Relaxed point defects in LiSiSe2 (P-1)

Each is one defect in a periodic cell, named by the atoms that it adds and removes. Nearby atoms may have rearranged, and its site needn't be the most stable one. Unless it was free, the lattice is the bulk crystal's, which may come from another functional.

Se in place of one Si atom (Li18Se37Si17, charge +4), relaxed in r2SCAN:
72
Lattice="0.5355 5.8227 -9.9778 9.8248 8.0326 -0.0067 10.607 -8.0423 0.0055" pbc="T T T"
Li 7.192 5.901 -9.915
Li 14.061 5.835 -9.845
Se 20.016 5.775 -9.361
Si 8.117 9.005 -9.431
Si 14.978 9.036 -9.428
Se 8.273 3.219 -9.34
Si 11.892 0.889 -9.231
Se 14.733 3.132 -9.194
Se 11.214 11.101 -9.199
Se 9.523 7.182 -9.011
Se 16.384 7.228 -8.948
Se 13.525 -0.702 -8.816
Li 11.96 8.528 -8.229
Li 15.76 0.749 -8.127
Li 8.487 0.955 -8.115
Se 4.531 2.129 -7.449
Se 6.255 6.229 -7.387
Se 13.089 6.249 -7.416
Se 7.569 10.141 -7.437
Se 11.233 1.864 -7.243
Li 7.01 3.701 -7.028
Si 8.382 6.707 -7.026
Si 15.215 6.754 -6.991
Li 9.915 11.392 -6.943
Se 12.233 -1.552 -6.821
Li 13.753 3.736 -6.733
Se 9.572 4.992 -5.999
Se 16.453 5.068 -5.999
Si 8.786 8.743 -6.006
Si 5.661 0.768 -5.943
Se 10.928 9.332 -5.851
Si 12.569 0.685 -5.789
Se 14.675 1.233 -5.678
Se 7.766 1.488 -5.707
Se 3.318 5.206 -5.691
Li 12.133 6.891 -5.014
Se 10.293 -3.009 -4.921
Li 15.839 -0.966 -4.714
Li 8.943 -0.584 -4.635
Se 13.141 4.436 -4.196
Si 12.321 -2.857 -3.98
Se 4.428 0.828 -3.964
Si 15.246 5.13 -4.022
Si 8.441 5.16 -3.989
Se 11.322 0.754 -3.877
Se 18.312 0.903 -3.933
Se 6.249 4.783 -3.828
Li 0.558 1.907 -3.411
Li 6.919 2.229 -3.084
Li 14.031 2.153 -3.005
Si 8.926 7.202 -3.034
Si 5.644 -0.863 -2.941
Si 12.531 -0.908 -2.773
Se 9.62 3.736 -2.57
Se 16.495 3.807 -2.552
Se 11.053 7.58 -2.592
Se 13.047 -4.426 -2.453
Se 7.728 -0.253 -2.426
Se 14.617 -0.43 -2.264
Li 12.159 4.893 -1.858
Li 8.711 -2.467 -1.78
Li 15.496 -3.025 -1.471
Se 4.523 -1.422 -0.961
Se 11.135 -1.433 -0.963
Se 7.659 6.71 -1.033
Se 12.706 2.567 -0.668
Se 5.788 2.618 -0.62
Si 9.002 4.679 -0.55
Si 12.468 -3.26 -0.471
Si 5.946 -3.246 -0.541
Se 9.431 -5.814 -0.226
Li 1.54 -0.534 -0.162

Se in place of one Si atom (Li18Se37Si17, charge -2), relaxed in r2SCAN:
72
Lattice="0.5355 5.8227 -9.9778 9.8248 8.0326 -0.0067 10.607 -8.0423 0.0055" pbc="T T T"
Li 7.048 5.553 -9.899
Si 15.369 9.116 -9.518
Si 11.958 1.024 -9.412
Si 8.208 9.04 -9.429
Se 14.992 3.244 -9.282
Se 11.263 11.245 -9.308
Se 13.358 -0.812 -8.995
Se 9.573 7.197 -9.005
Se 16.542 7.165 -9.018
Se 8.3 3.451 -8.651
Li 12.131 8.808 -8.295
Li 15.726 0.73 -8.243
Li 8.938 0.909 -8.114
Se 4.763 2.156 -7.559
Se 13.119 6.351 -7.561
Se 10.088 -1.8 -7.466
Se 11.375 2.081 -7.393
Se 6.237 6.389 -7.37
Se 7.623 10.152 -7.424
Si 15.261 6.783 -7.126
Si 12.199 -1.328 -7.028
Si 8.405 6.732 -7.043
Li 10.031 11.693 -6.902
Li 13.827 3.778 -6.779
Li 6.792 3.771 -6.677
Si 5.802 0.726 -6.02
Si 12.561 0.686 -5.97
Se 2.804 5.005 -6.006
Se 9.594 5.045 -5.975
Se 16.365 5.125 -6.024
Si 8.807 8.736 -5.993
Se 14.672 1.31 -5.82
Se 10.93 9.346 -5.79
Se 7.93 1.227 -5.648
Li 8.704 -1.251 -4.93
Li 15.882 -1.005 -4.927
Li 12.18 7.04 -4.938
Se 10.069 -3.616 -4.255
Se 12.974 4.557 -4.253
Se 4.532 0.733 -4.113
Se 6.247 4.476 -4.15
Si 12.183 -2.966 -4.016
Se 18.149 0.692 -4.02
Se 11.358 0.77 -3.971
Si 8.39 5.047 -3.983
Si 15.156 5.012 -3.98
Li 14.047 2.169 -3.232
Se 16.348 3.31 -3.201
Li 10.938 -5.939 -3.083
Li 7.087 1.943 -3.082
Si 12.527 -0.943 -2.953
Si 8.741 7.072 -2.956
Si 5.549 -1.001 -2.799
Se 13.342 -4.337 -2.524
Se 14.659 -0.497 -2.532
Se 9.577 3.672 -2.537
Se 10.831 7.606 -2.496
Se 7.742 -0.622 -2.408
Li 8.641 -3.314 -2.1
Li 5.225 5.075 -1.699
Li 12.348 5.316 -1.668
Se 4.182 -0.782 -1.065
Se 11.33 -1.395 -1.013
Se 7.572 6.598 -0.979
Se 13.058 2.786 -0.774
Se 5.925 2.617 -0.659
Se 9.673 -5.416 -0.642
Se 6.585 -3.382 -0.467
Si 12.724 -3.206 -0.534
Si 8.995 4.779 -0.548
Li 20.404 0.001 -0.004
Li 13.664 0.102 -0.046

Se in place of one Si atom (Li18Se37Si17, charge -4), relaxed in r2SCAN:
72
Lattice="0.5355 5.8227 -9.9778 9.8248 8.0326 -0.0067 10.607 -8.0423 0.0055" pbc="T T T"
Li 11.084 -2.107 -9.955
Li 7.098 5.188 -9.965
Se 7.172 2.495 -9.61
Si 8.16 9.203 -9.472
Si 11.936 1.098 -9.378
Si 15.256 9.16 -9.433
Se 14.988 3.268 -9.263
Se 9.759 7.63 -9.309
Se 11.186 11.443 -9.184
Se 13.309 -0.778 -8.99
Se 16.339 7.082 -9.037
Se 9.384 4.499 -8.703
Li 8.665 0.683 -8.345
Li 11.949 8.818 -8.319
Li 5.238 8.571 -8.246
Se 4.461 2.03 -7.458
Se 6.425 6.132 -7.507
Se 13.024 6.238 -7.539
Si 8.707 6.293 -7.455
Se 10.046 -1.763 -7.405
Se 7.564 9.974 -7.36
Se 11.384 2.117 -7.332
Li 7.265 3.553 -7.27
Si 15.149 6.713 -7.095
Si 12.174 -1.312 -7.008
Li 13.77 3.707 -6.807
Li 9.929 11.625 -6.789
Si 8.873 8.364 -6.244
Si 5.674 0.694 -6.036
Si 12.588 0.693 -5.96
Se 2.793 5.021 -6.004
Se 16.349 5.08 -6.03
Se 14.73 1.23 -5.858
Se 10.907 9.242 -5.858
Se 7.829 1.257 -5.844
Se 9.849 5.096 -5.591
Li 5.44 6.895 -5.054
Li 8.661 -1.251 -4.988
Li 11.892 6.844 -4.954
Se 18.166 0.548 -4.258
Se 10.06 -3.592 -4.187
Se 13.04 4.447 -4.245
Se 4.5 0.722 -4.073
Se 6.336 4.474 -4.106
Si 12.174 -2.939 -4.007
Se 11.399 0.82 -3.962
Si 15.204 4.947 -3.953
Si 8.456 5.093 -3.832
Li 10.814 -6.002 -3.366
Li 14.133 2.177 -3.151
Li 6.926 1.977 -3.085
Si 12.575 -0.911 -2.976
Se 16.423 3.345 -3.039
Si 8.71 7.147 -2.905
Si 5.518 -1.035 -2.844
Se 14.708 -0.481 -2.569
Se 13.354 -4.285 -2.51
Se 7.707 -0.603 -2.495
Se 10.802 7.721 -2.452
Se 9.616 3.819 -2.3
Li 8.232 -3.18 -1.734
Li 5.249 5.103 -1.729
Li 12.24 5.266 -1.72
Se 4.2 -0.956 -1.073
Se 11.38 -1.316 -1.038
Se 18.126 -1.188 -0.919
Se 12.986 2.831 -0.764
Se 5.884 2.698 -0.688
Se 9.65 -5.332 -0.608
Si 12.725 -3.155 -0.523
Si 8.905 5.021 -0.425
Li 13.566 0.082 -0.043

Se in place of one Si atom (Li18Se37Si17, charge -6), loosely relaxed in r2SCAN:
72
Lattice="0.5355 5.8227 -9.9778 9.8248 8.0326 -0.0067 10.607 -8.0423 0.0055" pbc="T T T"
Li 7.36 5.87 -9.945
Li 11.033 -2.217 -9.625
Si 8.157 9.073 -9.424
Si 14.989 9.072 -9.412
Si 12.16 1.037 -9.342
Se 8.2 3.295 -9.304
Se 11.194 11.21 -9.256
Se 13.591 -0.616 -9.154
Se 15.047 3.374 -9.233
Se 9.602 7.201 -8.984
Se 16.399 7.25 -9.001
Li 15.687 0.776 -8.324
Li 11.826 8.784 -8.22
Li 9.045 0.065 -8.129
Se 18.928 5.595 -7.88
Se 6.316 6.261 -7.462
Se 7.44 9.93 -7.521
Se 4.611 2.131 -7.397
Se 13.108 6.313 -7.422
Se 11.52 2.233 -7.347
Li 20.07 3.517 -7.015
Si 15.238 6.741 -7.036
Si 8.441 6.771 -6.999
Li 13.827 3.592 -6.888
Li 7.099 3.746 -6.796
Se 11.389 -1.063 -6.375
Se 9.508 4.808 -6.149
Si 5.801 0.722 -5.975
Se 16.382 5.034 -5.936
Si 12.508 0.811 -5.801
Se 7.949 1.216 -5.821
Se 10.947 9.514 -5.821
Se 14.707 1.262 -5.75
Se 3.21 4.639 -5.724
Li 8.939 -1.589 -5.493
Si 9.172 8.236 -5.381
Li 4.884 6.581 -5.128
Li 12.009 7.364 -4.682
Si 12.123 -2.524 -4.594
Se 10.129 -3.558 -4.171
Se 6.361 4.415 -4.21
Se 12.979 4.608 -4.137
Se 4.573 0.845 -3.977
Si 8.494 5.056 -4.042
Si 15.11 5.15 -3.985
Se 18.119 0.893 -3.894
Se 11.607 1.139 -3.668
Si 9.015 7.199 -3.345
Li 14.018 2.062 -3.137
Li 7.231 2.156 -3.079
Si 12.573 -0.895 -2.975
Li 11.241 -5.668 -2.888
Si 5.72 -0.883 -2.913
Se 7.846 -0.456 -2.516
Se 14.724 -0.477 -2.498
Se 9.632 3.681 -2.532
Se 16.324 3.771 -2.532
Se 13.393 -4.06 -2.441
Se 10.948 7.667 -2.269
Li 9.183 -2.935 -1.724
Li 5.227 5.06 -1.734
Li 11.926 5.173 -1.681
Se 7.602 6.535 -1.183
Se 4.518 -1.349 -0.953
Se 11.377 -1.296 -1.003
Se 5.976 2.531 -0.775
Se 12.737 2.625 -0.682
Si 8.911 4.823 -0.561
Se 9.772 -5.364 -0.512
Si 5.927 -3.175 -0.505
Si 12.779 -3.154 -0.493
Li 13.648 -0.012 -0.044

Se in place of one Si atom (Li18Se37Si17, charge +3, atomic moments summing to 0.6 μB), loosely relaxed in r2SCAN:
72
Lattice="0.5355 5.8227 -9.9778 9.8248 8.0326 -0.0067 10.607 -8.0423 0.0055" pbc="T T T"
Li 14.084 5.837 -9.911
Li 7.257 5.878 -9.911
Se 8.295 3.225 -9.375
Se 20.23 5.782 -9.371
Si 8.164 9.032 -9.385
Si 14.973 9.074 -9.404
Si 11.952 0.97 -9.273
Se 14.804 3.22 -9.215
Se 13.621 -0.548 -9.113
Se 11.235 11.191 -9.139
Se 9.547 7.185 -8.982
Se 16.367 7.25 -8.943
Li 15.723 0.809 -8.211
Li 11.958 8.565 -8.187
Li 8.516 0.966 -8.131
Se 4.541 2.147 -7.408
Se 6.261 6.216 -7.396
Se 13.079 6.245 -7.445
Se 7.587 10.153 -7.403
Se 11.319 1.955 -7.255
Si 8.382 6.703 -7.006
Si 15.188 6.765 -6.99
Li 7.022 3.703 -6.906
Li 13.728 3.688 -6.799
Se 12.062 -1.381 -6.73
Li 10.058 11.515 -6.703
Se 9.588 5.007 -5.958
Se 16.456 5.112 -5.967
Si 8.776 8.737 -5.984
Si 5.678 0.764 -5.927
Si 12.622 0.719 -5.818
Se 2.904 5.056 -5.786
Se 10.926 9.286 -5.823
Se 14.741 1.235 -5.733
Se 7.816 1.377 -5.712
Li 11.976 6.789 -5.074
Li 15.812 -1.117 -4.886
Li 8.679 -1.013 -4.776
Se 10.012 -3.435 -4.334
Se 13.11 4.434 -4.231
Si 15.204 5.133 -4.002
Si 12.138 -2.902 -3.9
Se 11.386 0.842 -3.878
Se 4.452 0.851 -3.948
Se 18.265 0.853 -3.93
Se 6.285 4.663 -3.923
Si 8.444 5.14 -3.938
Li 0.386 2.089 -3.385
Li 6.987 2.195 -3.083
Li 13.981 2.119 -3.044
Si 8.914 7.198 -3.005
Si 5.635 -0.858 -2.925
Si 12.512 -0.888 -2.832
Se 11.045 7.61 -2.652
Se 7.742 -0.318 -2.452
Se 9.669 3.757 -2.512
Se 16.406 3.771 -2.54
Se 13.154 -4.362 -2.417
Se 14.639 -0.486 -2.381
Li 8.836 -2.608 -1.953
Li 12.14 4.954 -1.899
Li 15.489 -3.035 -1.593
Se 11.19 -1.343 -0.959
Se 7.74 6.755 -0.952
Se 4.515 -1.394 -0.938
Se 12.699 2.624 -0.65
Se 5.871 2.648 -0.619
Si 5.942 -3.223 -0.532
Si 12.52 -3.178 -0.476
Si 9.041 4.715 -0.496
Se 9.469 -5.778 -0.171
Li 1.686 -0.475 -0.221

Se in place of one Si atom (Li18Se37Si17, charge +1, atomic moments summing to 0.6 μB), loosely relaxed in r2SCAN:
72
Lattice="0.5355 5.8227 -9.9778 9.8248 8.0326 -0.0067 10.607 -8.0423 0.0055" pbc="T T T"
Li 7.242 5.834 -9.868
Li 14.148 5.906 -9.947
Si 12.229 1.165 -9.47
Si 14.904 9.056 -9.362
Se 15.142 3.41 -9.264
Se 3.096 7.496 -9.335
Si 8.195 8.99 -9.349
Se 8.165 3.216 -9.23
Se 11.185 11.232 -9.167
Se 9.982 -0.969 -9.04
Se 9.579 7.152 -8.925
Se 16.306 7.256 -8.915
Li 15.747 0.782 -8.246
Li 11.904 8.642 -8.178
Li 8.58 0.944 -8.063
Se 11.435 2.068 -7.478
Se 6.278 6.22 -7.4
Se 13.042 6.213 -7.412
Se 4.506 2.099 -7.337
Se 7.6 10.079 -7.337
Se 12.05 -1.541 -7.108
Si 8.402 6.652 -6.969
Si 15.152 6.712 -6.961
Li 13.823 3.631 -6.835
Li 6.915 3.676 -6.777
Li 10.076 11.427 -6.733
Si 12.517 0.577 -6.101
Si 5.67 0.696 -5.883
Se 14.634 1.126 -5.87
Se 9.607 4.949 -5.936
Se 16.403 5.032 -5.944
Si 8.754 8.663 -5.89
Se 3.047 5.134 -5.783
Se 7.82 1.264 -5.673
Se 10.91 9.221 -5.724
Li 11.866 6.7 -5.019
Li 15.718 -1.185 -4.927
Li 8.972 -0.949 -4.62
Se 10.136 -3.463 -4.294
Se 6.247 4.423 -4.154
Se 13.087 4.408 -4.157
Se 11.287 0.702 -4.128
Si 12.272 -2.88 -3.954
Si 8.377 5.016 -3.952
Si 15.189 5.091 -3.957
Se 18.157 0.732 -3.896
Se 4.48 0.806 -3.885
Li 0.569 1.95 -3.207
Li 13.94 2.146 -3.05
Li 7.067 2.131 -3.034
Si 5.652 -0.912 -2.873
Si 12.554 -0.846 -2.929
Si 8.7 7.034 -2.886
Se 13.417 -4.223 -2.464
Se 14.66 -0.336 -2.481
Se 9.562 3.651 -2.468
Se 16.385 3.747 -2.469
Se 10.865 7.451 -2.53
Se 7.769 -0.412 -2.371
Li 8.838 -2.719 -1.698
Li 12.019 5.015 -1.744
Li 5.297 5.066 -1.709
Se 11.367 -1.265 -0.972
Se 7.502 6.508 -0.972
Se 4.476 -1.412 -0.923
Se 9.943 -5.273 -0.834
Se 5.912 2.586 -0.602
Se 12.647 2.601 -0.63
Si 5.876 -3.231 -0.469
Si 12.872 -2.996 -0.519
Si 8.939 4.758 -0.477
Li 0.736 -0.213 -0.048

Se in place of one Si atom (Li18Se37Si17, charge -1, atomic moments summing to 0.6 μB), relaxed in r2SCAN:
72
Lattice="0.5355 5.8227 -9.9778 9.8248 8.0326 -0.0067 10.607 -8.0423 0.0055" pbc="T T T"
Li 7.124 5.757 -9.956
Si 11.938 1.043 -9.436
Si 8.21 9.034 -9.442
Si 15.236 9.124 -9.445
Se 15.001 3.237 -9.291
Se 11.256 11.257 -9.301
Se 13.337 -0.797 -9.023
Se 9.579 7.187 -9.02
Se 16.533 7.25 -9.009
Se 8.301 3.333 -8.697
Li 15.719 0.71 -8.265
Li 12.052 8.79 -8.275
Li 8.989 0.74 -8.048
Se 13.14 6.335 -7.553
Se 10.082 -1.786 -7.462
Se 4.704 2.145 -7.467
Se 11.383 2.095 -7.405
Se 6.266 6.307 -7.425
Se 7.614 10.122 -7.437
Si 8.417 6.712 -7.053
Si 15.269 6.776 -7.1
Si 12.202 -1.308 -7.042
Li 10.031 11.697 -6.897
Li 13.827 3.749 -6.822
Li 6.829 3.737 -6.63
Si 5.8 0.712 -5.97
Si 12.581 0.702 -5.979
Se 2.803 5.028 -6.018
Se 9.605 5.02 -5.991
Se 16.404 5.106 -6.032
Si 8.803 8.722 -5.998
Se 14.704 1.295 -5.835
Se 10.926 9.333 -5.805
Se 7.924 1.237 -5.618
Li 12.151 7.012 -4.952
Li 8.775 -1.253 -4.943
Li 15.861 -1.041 -4.948
Se 10.071 -3.6 -4.255
Se 13.011 4.523 -4.271
Se 4.518 0.732 -4.061
Se 6.263 4.484 -4.149
Si 12.184 -2.946 -4.024
Se 18.156 0.698 -4.025
Se 11.379 0.793 -3.983
Si 15.183 4.998 -4.002
Si 8.408 5.053 -3.991
Li 14.072 2.147 -3.218
Li 10.925 -5.915 -3.095
Li 7.135 2.002 -3.059
Se 16.386 3.348 -3.087
Si 12.54 -0.924 -2.96
Si 8.754 7.082 -2.962
Si 5.581 -1.007 -2.855
Se 13.342 -4.32 -2.535
Se 14.672 -0.481 -2.533
Se 9.6 3.685 -2.535
Se 10.845 7.62 -2.501
Se 7.753 -0.617 -2.397
Li 8.71 -3.221 -2.053
Li 5.219 5.098 -1.71
Li 12.225 5.26 -1.728
Se 11.341 -1.378 -1.02
Se 4.236 -0.957 -1.047
Se 7.574 6.608 -0.992
Se 5.926 2.612 -0.682
Se 12.985 2.765 -0.747
Se 9.632 -5.389 -0.649
Si 12.727 -3.198 -0.545
Si 8.994 4.79 -0.548
Se 6.36 -3.196 -0.418
Li 20.389 0.008 -0.007
Li 13.657 0.06 -0.049

Se in place of one Si atom (Li18Se37Si17, charge -3, atomic moments summing to 0.6 μB), loosely relaxed in r2SCAN:
72
Lattice="0.5355 5.8227 -9.9778 9.8248 8.0326 -0.0067 10.607 -8.0423 0.0055" pbc="T T T"
Li 6.953 5.309 -9.911
Si 11.94 1.062 -9.475
Se 10.143 7.882 -9.526
Si 8.269 9.124 -9.547
Se 7.399 2.643 -9.368
Se 15.038 3.198 -9.319
Si 15.459 9.285 -9.309
Se 11.177 11.493 -9.269
Se 13.308 -0.795 -9.041
Se 16.465 7.157 -8.974
Se 9.388 5.321 -8.947
Li 5.168 8.635 -8.28
Li 12.142 8.932 -8.3
Li 8.827 0.659 -8.181
Se 13.092 6.251 -7.577
Se 10.028 -1.757 -7.451
Se 11.328 2.118 -7.463
Se 7.597 9.945 -7.466
Se 4.575 2.076 -7.341
Se 6.195 6.085 -7.336
Si 12.154 -1.293 -7.062
Si 8.421 6.236 -7.147
Si 15.212 6.702 -7.08
Li 6.866 3.515 -6.795
Li 13.817 3.738 -6.815
Li 9.96 11.65 -6.841
Si 8.863 8.407 -6.289
Si 12.532 0.728 -6.02
Se 16.356 5.033 -6.004
Se 2.781 5.059 -6.043
Si 5.707 0.638 -5.935
Se 14.666 1.279 -5.889
Se 10.912 9.193 -5.914
Se 9.526 4.747 -5.758
Se 7.849 1.2 -5.684
Li 8.665 -1.334 -4.954
Li 5.29 6.918 -4.967
Li 12.079 6.876 -4.995
Se 18.145 0.557 -4.329
Se 12.984 4.43 -4.265
Se 10.064 -3.625 -4.243
Si 12.16 -2.942 -4.048
Se 4.465 0.644 -4.024
Se 11.355 0.811 -4.007
Se 6.192 4.398 -4.037
Si 15.159 4.908 -3.941
Si 8.32 5.014 -3.865
Li 10.857 -5.975 -3.274
Li 14.096 2.185 -3.115
Si 12.55 -0.909 -3.012
Li 7.051 1.894 -3.036
Se 16.367 3.326 -2.969
Si 8.679 7.106 -3.024
Si 5.5 -1.103 -2.802
Se 13.356 -4.302 -2.572
Se 14.673 -0.452 -2.576
Se 10.786 7.628 -2.587
Se 7.693 -0.71 -2.478
Se 9.576 3.79 -2.407
Li 8.165 -3.238 -1.682
Li 5.242 5.02 -1.668
Li 12.216 5.268 -1.704
Se 11.42 -1.332 -1.041
Se 18.116 -1.211 -1.025
Se 4.185 -1.033 -1.024
Se 9.667 -5.39 -0.711
Se 13.189 2.988 -0.664
Si 12.755 -3.19 -0.579
Se 5.987 2.468 -0.644
Si 8.913 5.006 -0.513
Li 10.539 -7.949 -0.057
Li 13.664 0.173 -0.062
